Relaxed structures from a DFT study of one HF molecule in organosilicate glass (SiCOH) with two methyl groups to three Si (modelled as Si27C18O45H54)

They can include metastable forms, forms that only their symmetry keeps from distorting, and reference structures, such as a clean host or a free molecule. Many lattices were held, and may come from another functional. Learned potentials proposed many of the starting structures, and made any amorphous part.

A cell of the film with one added HF (18 C, 1 F, 55 H, 45 O and 27 Si atoms), relaxed in r2SCAN+rVV10:
146
Lattice="12.2926 -0.1886 -0.4651 -0.1906 12.2777 -0.1508 -0.4662 -0.141 12.1896" pbc="T T T"
C 3.055 7.055 -0.181
O 5.133 8.955 -0.191
O 11.073 10.461 -0.24
O 10.463 2.598 -0.027
H 9.01 5.239 0.032
Si 2.144 11.365 -0.009
Si 5.01 0.541 0.067
H 3.75 6.312 0.226
H 2.06 6.826 0.213
O 0.788 2.459 0.297
H 10.745 5.309 0.337
Si 3.603 8.737 0.303
H 8.728 12.109 0.324
O 3.545 0.079 0.576
O 5.45 3.67 0.646
C 9.768 5.594 0.738
Si 11.78 2.085 0.786
O 7.952 2.731 0.78
Si 9.62 7.402 0.918
O 7.104 10.237 0.991
Si 11.828 11.227 0.96
O 11.604 0.502 1.114
O 1.135 11.25 1.244
O 5.857 1.168 1.309
Si 6.479 2.681 1.436
O 8.108 7.818 1.385
H 9.617 5.061 1.68
O 3.497 8.977 1.896
O 10.653 8.03 2.035
Si 7.632 9.194 2.112
C 11.994 3.014 2.358
O 11.427 10.566 2.378
H -0.16 4.275 2.651
H 1.894 6.439 2.81
H 0.756 7.798 2.826
H 7.392 0.09 2.945
O 8.932 9.822 2.858
H 11.12 2.889 3.006
O 6.574 3.121 2.976
Si 10.501 9.37 2.973
H 2.536 0.502 3.065
H 3.527 3.442 3.09
O 6.464 8.929 3.172
C 1.617 7.359 3.339
H 0.578 2.831 3.365
Si 3.059 8.495 3.386
H 4.134 5.04 3.569
H 8.995 4.519 3.812
C 4.011 4.003 3.899
C 7.613 0.167 4.012
O 4.316 7.676 4.032
C 2.304 0.367 4.125
H 1.237 0.138 4.219
H 8.255 1.042 4.168
H 7.992 11.559 4.152
Si 5.645 3.269 4.322
H 1.306 7.071 4.348
O 2.743 9.828 4.259
O 6.716 6.619 4.39
Si 5.873 8.007 4.374
O 4.731 11.559 4.392
H 9.706 5.976 4.527
H 2.505 1.309 4.649
C 9.096 5.093 4.74
C 10.986 9.07 4.716
Si 3.148 11.33 4.734
H 3.333 4.001 4.759
Si 6.094 0.303 5.028
O 5.463 1.808 4.997
H 10.386 8.279 5.176
H -0.251 8.978 5.253
H 10.84 9.985 5.301
O 6.473 4.195 5.369
Si 7.418 5.521 5.363
H 9.639 4.471 5.458
C 5.969 8.874 5.981
H 5.345 9.769 5.951
H 6.989 9.182 6.224
O 2.958 11.413 6.345
O 6.493 -0.037 6.566
H 8.358 2.23 6.641
F 1.413 6.121 6.615
H 4.526 5.395 6.784
H 2.273 5.809 6.819
H 5.617 8.237 6.797
O 7.458 6.116 6.867
H 11.904 0.434 7.311
H 3.459 4.162 7.522
C 8.803 2.221 7.641
H 9.401 1.309 7.736
H 9.479 3.078 7.719
C 4.098 5.029 7.723
H 3.259 8.65 7.733
H 11.756 11.031 7.719
Si 3.166 11.081 7.913
H 1.593 9.184 7.968
Si 6.192 11.828 7.964
C 11.954 -0.202 8.2
H 3.506 5.824 8.197
C 2.628 9.359 8.282
O 7.305 10.695 8.288
O 4.731 11.252 8.313
H 10.015 5.9 8.356
Si 7.632 6.484 8.439
O 6.369 3.392 8.457
O 7.621 8.097 8.575
H 11.044 -0.044 8.79
O 2.517 -0.092 8.909
Si 7.462 2.279 8.905
O 6.707 0.845 9.026
Si 5.408 4.594 8.954
C 9.203 5.772 9.08
O 6.329 5.905 9.241
H 9.094 4.705 9.287
H 11.442 7.753 9.273
Si 7.709 9.522 9.316
H 2.704 9.138 9.351
Si 1.159 0.351 9.668
H 0.625 4.929 9.748
H 11.426 3.963 9.843
O 9.236 9.78 9.786
O 1.255 1.934 10.024
H 9.5 6.251 10.017
C 11.739 8.48 10.036
H 0.022 9.461 10.017
O 4.643 4.143 10.307
O 8.043 2.673 10.382
C 0.138 4.466 10.613
O 6.721 9.532 10.586
H 2.564 6.785 10.922
Si 10.256 9.15 10.885
O 0.862 11.8 10.917
H 9.191 -0.2 11.062
H 7.438 -0.104 11.221
O 4.392 1.603 11.164
Si 1.081 3.014 11.231
H 0.117 8.165 11.203
H 0.022 5.233 11.384
Si 4.134 3.19 11.488
O 5.103 11.396 11.482
C 8.379 0.179 11.69
O 2.565 3.452 11.749
O 9.47 7.96 11.671
Si 8.475 1.998 11.808
O 2.243 9.764 11.781
Si 5.783 9.959 11.809

A cell of the film (18 C, 54 H, 45 O and 27 Si atoms), relaxed in r2SCAN+rVV10:
144
Lattice="12.2926 -0.1886 -0.4651 -0.1906 12.2777 -0.1508 -0.4662 -0.141 12.1896" pbc="T T T"
O 9.949 8.088 -0.42
O 10.994 10.502 -0.252
Si 6.291 10.068 -0.159
O 10.477 2.6 -0.127
Si 2.246 11.377 -0.116
Si 5.085 0.51 0.146
O 0.779 2.352 0.118
Si 3.59 8.623 0.174
H 8.781 12.072 0.242
H 9.014 5.229 0.267
H 10.772 5.308 0.358
O 5.148 9.056 0.351
O 3.617 0.041 0.63
Si 11.806 2.089 0.669
O 5.53 3.647 0.665
O 8.016 2.694 0.794
C 9.851 5.596 0.871
Si 11.846 11.262 0.884
Si 9.716 7.406 1.041
O 1.124 11.303 1.029
O 11.6 0.532 1.086
O 7.314 10.262 1.085
O 5.916 1.154 1.386
Si 6.553 2.664 1.471
O 8.23 7.828 1.581
O 2.941 8.307 1.62
H 9.815 5.077 1.831
O 10.803 8.05 2.098
C 12.127 3.089 2.179
Si 7.801 9.247 2.255
O 11.582 10.596 2.33
H 0.041 4.325 2.406
H 2.605 0.555 2.941
H 11.271 3.06 2.861
O 6.665 3.107 3.009
Si 10.695 9.416 3.005
O 9.125 9.866 2.963
H 7.581 0.096 3.051
H 3.598 3.295 3.066
H 0.704 2.873 3.174
Si 3.014 8.308 3.244
O 6.643 9.058 3.342
H 4.173 4.923 3.466
H 0.688 7.507 3.493
H 1.871 6.196 3.585
O 4.438 7.655 3.686
O 2.895 9.833 3.793
C 4.057 3.904 3.853
H 9.03 4.5 3.854
C 1.67 7.231 3.887
C 2.38 0.345 3.99
H 1.316 0.102 4.076
C 7.739 0.16 4.131
H 8.354 1.045 4.332
Si 5.702 3.236 4.335
Si 5.885 8.008 4.328
O 4.819 11.567 4.273
H 8.117 11.558 4.291
O 6.766 6.643 4.37
Si 3.232 11.259 4.494
H 2.577 1.249 4.578
H 9.727 5.973 4.556
H 3.369 3.936 4.703
C 11.271 9.185 4.733
C 9.115 5.091 4.773
Si 6.155 0.262 5.049
O 5.563 1.785 5.046
H 1.629 7.252 4.981
H 10.789 8.331 5.218
H 0.062 9.231 5.234
H 11.031 10.083 5.314
O 6.475 4.219 5.368
Si 7.427 5.538 5.359
H 9.642 4.482 5.514
C 5.687 8.724 6.003
H 5.035 9.599 5.975
O 2.97 11.127 6.094
H 6.647 9.032 6.422
O 6.43 -0.17 6.594
H 8.278 2.257 6.631
H 4.339 5.147 6.723
H 5.25 7.991 6.69
O 7.458 6.137 6.859
H 3.409 3.835 7.475
H 11.55 0.674 7.577
C 8.715 2.12 7.626
H 9.204 1.142 7.65
C 3.94 4.774 7.671
Si 2.982 11.086 7.708
H 9.482 2.888 7.768
H 3.062 8.653 7.91
H 1.389 9.231 7.863
H 3.213 5.501 8.05
Si 6.01 11.801 8.005
H 11.288 11.311 8.09
C 2.386 9.438 8.268
O 4.485 11.353 8.274
O 2.216 0.013 8.397
O 6.335 3.384 8.423
Si 7.491 6.455 8.447
C 11.719 0.076 8.477
H 9.878 5.945 8.531
O 7.021 10.627 8.467
O 7.473 8.064 8.615
Si 7.378 2.239 8.89
Si 5.281 4.517 8.9
O 6.566 0.837 9.023
O 6.124 5.893 9.138
H 11.012 0.412 9.244
C 9.021 5.745 9.185
H 8.944 4.664 9.325
H 11.363 7.768 9.305
H 2.332 9.372 9.358
Si 7.516 9.442 9.435
Si 1.157 0.464 9.535
H 0.799 5.01 9.806
O 1.437 2.022 9.922
H 11.561 4.092 9.867
H -0.154 9.544 9.943
O 9.047 9.731 9.876
C 11.635 8.55 10.02
H 9.232 6.186 10.163
O 4.625 4.064 10.312
O 7.972 2.641 10.362
H 3.653 7.204 10.358
C 0.288 4.53 10.646
O 6.57 9.322 10.741
O 1.173 11.823 10.709
H 1.986 6.884 10.874
Si 10.154 9.158 10.919
H 9.2 -0.191 10.967
H 7.453 -0.124 11.168
O 4.461 1.55 11.222
Si 1.176 3.013 11.19
C 3.007 7.047 11.228
H 0.067 8.317 11.189
Si 4.186 3.138 11.534
H 0.217 5.259 11.461
C 8.401 0.163 11.624
O 5.199 11.36 11.595
H 3.345 6.135 11.729
O 2.337 9.763 11.73
Si 8.48 1.979 11.766
O 2.621 3.381 11.852

A cell of the film with one added HF (18 C, 1 F, 55 H, 45 O and 27 Si atoms), relaxed in r2SCAN+rVV10:
146
Lattice="12.0639 -0.3809 0.3076 -0.384 12.4813 -0.1706 0.303 -0.1637 11.7878" pbc="T T T"
O 5.452 1.632 0.256
Si 3.947 2.252 0.29
H 10.93 2.496 0.27
C 11.908 2.982 0.326
H 6.682 10.688 0.322
H 4.947 11.06 0.271
Si 6.714 0.63 0.355
H 0.511 2.696 0.576
Si 7.492 5.076 0.639
O 8.894 8.959 0.608
O 11.611 11.804 0.647
C 5.913 11.39 0.666
O 2.921 1.106 0.822
O 2.283 8.038 0.829
O 0.254 9.7 0.89
O 1.243 5.611 0.984
O 8.411 3.81 1.127
Si 11.804 4.642 1.114
O 8.108 6.484 1.113
O 7.815 1.214 1.389
O 3.903 3.411 1.428
O 6.063 4.897 1.369
Si 0.051 11.181 1.513
O 3.749 6.04 1.598
Si 2.265 6.657 1.66
Si 8.567 7.885 1.795
H 5.878 11.303 1.756
Si 4.605 4.738 2.002
Si 8.342 2.533 2.125
O 1.474 11.699 2.094
H 10.894 7.35 2.322
Si 2.593 0.667 2.363
O 11.108 4.595 2.586
O 7.307 8.54 2.617
O 9.843 2.284 2.71
C 10.003 7.616 2.894
O 1.548 1.736 3.015
O 11.026 10.788 3.001
H 4.851 1.331 3.098
H 4.227 12.06 3.1
O 1.835 6.914 3.194
C 4.129 0.555 3.376
O 7.385 2.844 3.404
H 10.234 8.529 3.445
Si 10.566 3.462 3.597
O 4.688 4.6 3.62
H 9.814 6.815 3.614
O 5.741 6.946 4.011
H 8.922 0.019 4.089
Si 6.653 8.285 4.067
H 8.289 10.771 4.179
H 3.905 0.704 4.436
Si 0.684 1.955 4.38
O 3.041 8.97 4.374
O 11.767 2.852 4.463
Si 1.891 7.825 4.516
O 5.658 9.506 4.481
Si 10.637 11.374 4.474
C 8.825 11.651 4.548
O 9.407 4.069 4.573
Si 5.499 5.503 4.692
O 0.449 8.495 4.736
Si 7.862 3.552 4.805
O 11.84 0.26 4.953
O 6.921 4.845 5.06
O 7.834 8.099 5.143
Si 4.27 9.447 5.344
H 2.457 3.123 5.605
O 11.12 10.299 5.586
H 2.992 11.503 5.625
H 8.492 11.835 5.574
C 1.756 2.313 5.833
O 2.286 6.907 5.809
O 4.631 5.667 6.046
H 4.693 11.796 6.028
H 2.333 1.438 6.148
H 6.763 1.831 6.136
Si 11.55 8.841 6.135
C 3.874 11.076 6.111
C 7.695 2.4 6.219
H 8.522 1.687 6.283
O 10.221 7.919 6.295
O 4.423 8.282 6.499
Si 8.624 8.05 6.558
H 1.142 2.629 6.684
Si 3.674 6.83 6.676
H 7.635 2.959 7.157
H 8.417 5.691 7.161
H 3.646 10.95 7.173
O 8.348 9.482 7.284
H 1.208 10.156 7.276
C 0.397 9.43 7.415
C 8.084 6.638 7.597
H 6.995 6.592 7.702
H 0.844 8.49 7.754
H 5.756 11.168 8.142
H 12.044 6.033 8.268
C 3.381 6.453 8.446
H 5.589 9.439 8.497
H 11.817 9.421 8.524
H 10.667 1.784 8.638
H 8.992 2.352 8.574
H 3.027 5.424 8.565
H 8.527 6.733 8.592
Si 7.917 10.172 8.679
O 8.674 11.627 8.719
H 12.263 -0.388 8.839
F 6.029 1.219 8.775
C 6.097 10.361 8.796
H 2.645 7.124 8.9
H 10.95 4.834 8.957
H 0.618 5.126 8.993
H 4.316 6.546 9.008
C 9.754 1.923 9.226
C 11.843 5.435 9.162
H 1.238 12.115 9.353
C 0.641 0.116 9.527
H 6.613 0.976 9.494
H 0.803 1.184 9.704
H 3.678 1.934 9.691
H 2.1 10.179 9.745
H 5.788 10.61 9.815
O 8.44 9.255 9.924
Si 9.191 0.347 9.977
H 9.967 2.644 10.023
H 4.516 3.439 10.059
H 8.585 4.92 10.105
H 6.973 5.629 10.23
H 7.174 3.866 10.303
C 3.765 2.734 10.432
O 10.272 7.421 10.405
H 3.569 9.45 10.399
H 2.809 3.261 10.509
O 7.691 0.548 10.634
C 7.615 4.824 10.602
Si 11.569 6.467 10.662
O 0.787 7.791 10.684
C 2.625 9.932 10.673
O 10.861 9.972 10.677
H 0.535 3.299 10.787
Si 9.693 8.862 10.864
Si 11.219 11.536 10.976
O 10.197 -0.11 11.171
H 2.856 10.864 11.2
Si 1.609 8.776 11.685
O 11.272 5.514 11.954

A cell of the film with one added HF (18 C, 1 F, 55 H, 45 O and 27 Si atoms), relaxed in r2SCAN+rVV10:
146
Lattice="12.0639 -0.3809 0.3076 -0.384 12.4813 -0.1706 0.303 -0.1637 11.7878" pbc="T T T"
Si 1.297 8.948 -0.063
O 10.98 5.688 0.205
H 4.924 11.086 0.222
Si 6.729 0.639 0.312
O 5.468 1.66 0.29
Si 3.96 2.251 0.274
H 10.912 2.5 0.264
C 11.891 2.979 0.349
H 4.604 6.998 0.321
H 6.647 10.683 0.284
H 0.478 2.682 0.605
Si 7.505 5.079 0.638
O 8.878 8.966 0.589
C 5.892 11.404 0.621
O 11.614 11.838 0.611
O 2.921 1.126 0.821
O 2.211 8.048 0.939
O 0.224 9.736 0.881
O 1.238 5.578 1.042
O 8.121 6.48 1.129
O 8.398 3.806 1.155
Si 11.787 4.63 1.15
O 7.816 1.195 1.388
O 3.87 3.459 1.364
O 6.059 4.919 1.356
O 3.766 6.089 1.523
Si 0.029 11.223 1.49
Si 2.24 6.64 1.709
H 5.849 11.32 1.711
Si 8.554 7.901 1.782
Si 4.599 4.752 1.966
Si 8.328 2.512 2.129
O 1.452 11.727 2.085
H 10.882 7.388 2.315
Si 2.585 0.686 2.359
O 11.084 4.585 2.62
O 7.288 8.551 2.601
O 9.827 2.269 2.726
C 9.992 7.656 2.887
O 1.551 1.764 3.017
O 10.993 10.849 2.97
H 4.849 1.333 3.096
H 4.215 12.064 3.088
O 1.908 6.808 3.274
C 4.121 0.561 3.372
O 7.362 2.814 3.408
H 10.22 8.574 3.429
Si 10.541 3.442 3.623
O 4.635 4.633 3.584
H 9.807 6.859 3.613
O 5.692 6.97 3.976
Si 6.624 8.298 4.045
H 8.94 0.058 4.17
H 8.287 10.814 4.271
H 3.897 0.704 4.432
Si 0.694 1.962 4.392
O 3.014 8.942 4.4
O 11.744 2.834 4.487
O 5.629 9.518 4.464
Si 10.656 11.38 4.475
O 9.378 4.032 4.607
Si 1.891 7.773 4.565
C 8.852 11.685 4.617
Si 5.467 5.525 4.658
O 0.426 8.406 4.73
Si 7.818 3.553 4.797
O 11.893 0.241 4.98
O 6.897 4.869 4.992
O 7.792 8.091 5.129
Si 4.254 9.438 5.346
O 11.152 10.257 5.53
H 2.453 3.172 5.598
H 2.957 11.484 5.615
H 8.569 11.871 5.657
C 1.773 2.346 5.833
O 2.282 6.904 5.889
O 4.626 5.668 6.03
H 4.659 11.791 6.005
H 2.372 1.482 6.14
H 6.588 1.942 6.129
Si 11.533 8.798 6.109
C 3.844 11.069 6.103
C 7.56 2.438 6.234
H 8.327 1.663 6.312
O 10.183 7.91 6.268
Si 8.588 8.053 6.543
O 4.44 8.281 6.503
H 1.161 2.646 6.691
Si 3.698 6.83 6.712
H 7.538 3.012 7.165
H 8.358 5.699 7.151
H 3.619 10.947 7.167
O 8.322 9.493 7.255
H 1.195 10.104 7.252
C 0.369 9.395 7.394
C 8.048 6.65 7.594
H 6.961 6.624 7.726
H 0.795 8.455 7.758
H 0.015 6.39 8
H 5.742 11.105 8.085
H 0.245 -0.031 8.492
H 9.038 2.361 8.485
C 3.453 6.457 8.487
H 11.787 9.416 8.488
H 10.694 1.746 8.589
H 3.12 5.422 8.62
H 8.513 6.738 8.58
H 5.586 9.414 8.59
Si 7.915 10.178 8.663
O 8.663 11.634 8.688
C 6.095 10.36 8.802
H 2.702 7.114 8.938
H 10.992 4.805 9.001
H 4.385 6.585 9.048
H 0.658 5.122 9.053
C 9.774 1.919 9.158
C 11.876 5.419 9.207
H 1.26 12.033 9.326
C 0.685 0.077 9.49
H 0.889 1.139 9.665
H 3.779 1.831 9.666
H 2.237 10.096 9.761
H 5.803 10.69 9.801
Si 9.173 0.368 9.939
H 9.994 2.65 9.944
O 8.462 9.249 9.887
H 4.544 3.391 10.011
H 8.621 4.93 10.114
H 6.984 5.596 10.232
H 7.245 3.833 10.315
C 3.811 2.663 10.377
H 2.83 3.147 10.387
O 10.292 7.421 10.418
O 7.713 0.576 10.624
C 7.65 4.811 10.603
H 3.647 9.384 10.563
Si 11.583 6.466 10.692
O 0.805 7.787 10.716
C 2.69 9.889 10.736
O 10.864 9.977 10.67
H 0.541 3.304 10.818
Si 9.697 8.866 10.851
Si 11.228 11.547 10.935
O 10.227 -0.079 11.104
H 2.888 10.842 11.238
F 5.372 7.238 11.383

A cell of the film with one added HF (18 C, 1 F, 55 H, 45 O and 27 Si atoms), relaxed in r2SCAN+rVV10:
146
Lattice="12.0639 -0.3809 0.3076 -0.384 12.4813 -0.1706 0.303 -0.1637 11.7878" pbc="T T T"
H 4.919 11.096 0.227
Si 6.734 0.639 0.332
O 5.48 1.663 0.286
Si 3.969 2.248 0.303
H 10.922 2.489 0.266
C 11.897 2.979 0.31
H 6.643 10.686 0.316
H 0.509 2.696 0.554
O 8.876 8.967 0.612
C 5.884 11.406 0.641
O 11.663 11.812 0.627
Si 7.488 5.067 0.656
O 2.951 1.098 0.846
O 2.286 8.027 0.805
O 0.269 9.7 0.886
O 1.253 5.596 0.951
O 8.409 3.802 1.144
Si 11.806 4.636 1.101
O 8.114 6.48 1.113
O 7.818 1.193 1.413
O 3.898 3.423 1.427
O 6.075 4.904 1.427
Si 0.074 11.186 1.501
O 3.753 6.046 1.609
Si 2.262 6.648 1.636
H 5.822 11.324 1.73
Si 8.562 7.883 1.793
Si 4.601 4.739 2.014
Si 8.343 2.517 2.132
O 1.493 11.69 2.106
H 10.891 7.365 2.325
Si 2.611 0.659 2.381
O 11.131 4.586 2.584
O 7.296 8.523 2.624
O 9.849 2.278 2.714
C 9.997 7.625 2.897
O 1.559 1.726 3.029
O 11.034 10.802 2.976
H 4.869 1.318 3.115
O 1.806 6.902 3.164
H 4.234 12.055 3.152
C 4.14 0.554 3.408
O 7.393 2.829 3.419
H 10.221 8.538 3.45
Si 10.576 3.457 3.593
O 4.666 4.605 3.641
H 9.812 6.82 3.614
O 5.738 6.942 4.047
H 8.938 0.012 4.082
Si 6.645 8.29 4.076
H 8.297 10.764 4.164
Si 0.686 1.943 4.388
O 3.012 8.946 4.369
H 3.912 0.727 4.463
O 11.769 2.838 4.467
Si 1.876 7.785 4.5
O 5.63 9.501 4.47
Si 10.647 11.359 4.459
C 8.836 11.64 4.538
O 9.418 4.073 4.568
Si 5.518 5.487 4.691
Si 7.886 3.531 4.814
O 0.431 8.423 4.765
O 11.851 0.24 4.963
O 6.922 4.813 5.079
O 7.819 8.128 5.162
Si 4.242 9.434 5.329
O 11.131 10.261 5.549
H 2.444 3.121 5.626
H 2.936 11.469 5.637
H 8.507 11.822 5.565
C 1.748 2.304 5.848
O 2.317 6.839 5.763
H 4.643 11.786 5.99
H 6.853 1.751 6.105
O 4.678 5.641 6.094
Si 11.535 8.813 6.137
C 3.836 11.057 6.102
H 2.331 1.433 6.163
C 7.751 2.368 6.224
H 8.616 1.701 6.292
O 10.197 7.907 6.314
O 4.409 8.267 6.486
Si 8.604 8.083 6.582
H 1.128 2.612 6.697
Si 3.667 6.821 6.676
H 7.638 2.918 7.161
H 8.239 5.735 7.2
H 3.639 10.928 7.171
H 5.243 4.623 7.26
O 8.369 9.532 7.285
H 1.199 10.14 7.259
C 0.384 9.424 7.414
C 8.013 6.709 7.643
H 6.93 6.756 7.806
H 0.823 8.487 7.771
F 5.546 4.041 7.954
H 5.814 11.225 8.068
H 11.998 6.036 8.264
C 3.359 6.444 8.441
H 0.219 -0.016 8.512
H 11.81 9.435 8.518
H 5.609 9.522 8.51
H 9.039 2.416 8.594
H 3.01 5.414 8.565
H 8.505 6.768 8.618
H 10.709 1.83 8.672
Si 7.951 10.233 8.68
O 8.729 11.671 8.717
C 6.129 10.45 8.772
H 2.614 7.115 8.879
H 10.917 4.836 8.972
H 0.589 5.134 8.987
H 4.287 6.543 9.016
C 9.788 1.97 9.249
C 11.811 5.441 9.163
H 1.262 12.065 9.314
C 0.679 0.092 9.501
H 0.871 1.155 9.677
H 3.676 1.85 9.724
H 2.129 10.153 9.716
H 5.81 10.758 9.77
O 8.445 9.296 9.924
Si 9.209 0.392 9.989
H 4.508 3.376 10.013
H 9.997 2.682 10.055
H 8.544 4.922 10.114
H 7.166 3.833 10.333
H 6.913 5.583 10.252
C 3.774 2.681 10.431
O 10.26 7.438 10.416
H 3.592 9.448 10.415
H 2.81 3.195 10.491
C 7.583 4.803 10.625
O 7.736 0.556 10.653
Si 11.552 6.476 10.664
O 0.779 7.796 10.67
C 2.636 9.924 10.659
O 10.867 9.983 10.694
H 0.513 3.292 10.766
Si 9.688 8.884 10.872
Si 11.249 11.549 10.963
O 10.253 -0.069 11.16
H 2.847 10.866 11.177
Si 1.612 8.774 11.67
O 11.27 5.523 11.959

A cell of the film with one added HF (18 C, 1 F, 55 H, 45 O and 27 Si atoms), relaxed in r2SCAN+rVV10:
146
Lattice="12.0639 -0.3809 0.3076 -0.384 12.4813 -0.1706 0.303 -0.1637 11.7878" pbc="T T T"
Si 6.708 0.689 0.217
O 10.935 5.696 0.203
Si 3.948 2.293 0.286
C 11.815 2.973 0.306
H 6.708 10.76 0.277
C 5.875 11.442 0.483
H 0.395 2.662 0.556
O 8.855 9.001 0.647
Si 7.47 5.099 0.676
O 11.613 11.812 0.662
O 2.942 1.116 0.791
O 2.213 7.976 0.89
O 0.252 9.705 0.852
O 1.203 5.539 1.003
Si 11.746 4.616 1.127
O 8.106 6.513 1.117
O 8.394 3.836 1.169
O 7.725 1.243 1.359
O 3.969 3.364 1.507
O 6.069 4.939 1.461
Si 0.081 11.176 1.502
O 3.709 5.985 1.622
H 5.675 11.367 1.556
Si 2.22 6.582 1.693
Si 8.553 7.901 1.825
O 1.522 11.679 2.047
Si 8.289 2.527 2.121
Si 4.609 4.728 2.067
Si 2.625 0.655 2.328
H 10.894 7.381 2.315
O 11.058 4.551 2.605
O 9.787 2.239 2.702
O 7.309 8.543 2.677
C 10.007 7.629 2.901
H 4.912 1.271 3.037
O 1.564 1.704 2.988
O 11.088 10.772 3.019
H 4.218 12.021 3.123
O 1.801 6.801 3.237
C 4.159 0.539 3.347
O 7.344 2.825 3.415
H 10.235 8.531 3.469
Si 10.53 3.395 3.6
H 9.832 6.811 3.606
O 4.67 4.615 3.689
H 9.025 0.07 4.142
O 5.766 6.942 4.084
Si 6.663 8.289 4.13
H 8.344 10.819 4.154
H 3.933 0.748 4.396
Si 0.722 1.925 4.367
O 11.742 2.765 4.435
O 3.067 8.857 4.355
Si 1.901 7.734 4.539
O 5.656 9.499 4.546
Si 10.704 11.34 4.498
O 9.391 3.975 4.619
C 8.899 11.668 4.566
Si 7.831 3.503 4.824
Si 5.509 5.499 4.757
O 0.478 8.441 4.761
O 11.955 0.191 5.008
O 6.928 4.818 5.101
O 7.849 8.129 5.206
Si 4.239 9.405 5.357
H 2.493 3.187 5.497
O 11.13 10.228 5.594
H 2.846 11.399 5.582
H 8.566 11.816 5.598
C 1.812 2.376 5.779
O 2.297 6.838 5.847
H 4.538 11.799 5.916
H 2.411 1.526 6.123
H 6.629 1.816 6.082
O 4.666 5.665 6.127
C 3.762 11.043 6.063
C 7.589 2.328 6.216
Si 11.569 8.777 6.153
H 8.372 1.567 6.27
O 10.253 7.83 6.3
O 4.386 8.279 6.548
H 1.208 2.723 6.625
Si 8.67 8.028 6.6
Si 3.673 6.811 6.739
H 3.573 10.954 7.137
H 7.545 2.863 7.17
H 8.279 5.69 7.204
O 8.517 9.472 7.343
H 1.191 10.126 7.311
C 0.397 9.382 7.442
C 8.067 6.66 7.661
H 6.987 6.721 7.836
H 0.863 8.453 7.785
H 5.965 11.188 7.786
H 11.934 6.053 8.289
H 9.19 2.325 8.372
H 5.646 9.557 8.401
H 0.304 -0.042 8.544
C 3.368 6.458 8.509
H 11.8 9.36 8.544
H 3.052 5.42 8.649
H 8.572 6.703 8.63
C 6.181 10.49 8.601
H 10.849 1.78 8.661
Si 7.994 10.23 8.662
O 8.804 11.639 8.744
H 2.595 7.109 8.93
H 10.86 4.846 8.995
H 0.536 5.143 8.992
C 9.875 1.948 9.132
H 4.286 6.614 9.089
C 11.756 5.449 9.184
H 1.292 11.994 9.404
C 0.731 0.062 9.548
H 5.79 10.923 9.524
H 0.96 1.119 9.72
H 3.454 2.141 9.744
H 2.254 10.049 9.731
Si 9.26 0.423 9.948
H 9.999 2.726 9.893
O 8.36 9.284 9.983
H 4.455 3.559 10.1
H 8.52 4.918 10.134
H 6.881 5.572 10.271
H 7.162 3.812 10.391
H 6.99 8.409 10.401
C 3.682 2.896 10.504
O 10.24 7.463 10.451
H 3.662 9.302 10.507
O 7.778 0.639 10.57
C 7.56 4.801 10.647
F 6.191 7.913 10.561
H 2.783 3.495 10.68
Si 11.525 6.478 10.692
O 0.768 7.776 10.684
C 2.715 9.822 10.698
O 10.795 10.028 10.679
H 0.462 3.294 10.775
Si 9.664 8.902 10.911
Si 11.241 11.575 10.981
O 10.277 0.008 11.156
H 2.938 10.765 11.208
Si 1.615 8.732 11.695
H 5.298 10.908 11.739
O 5.742 1.522 11.888
H 11.133 2.346 12.014
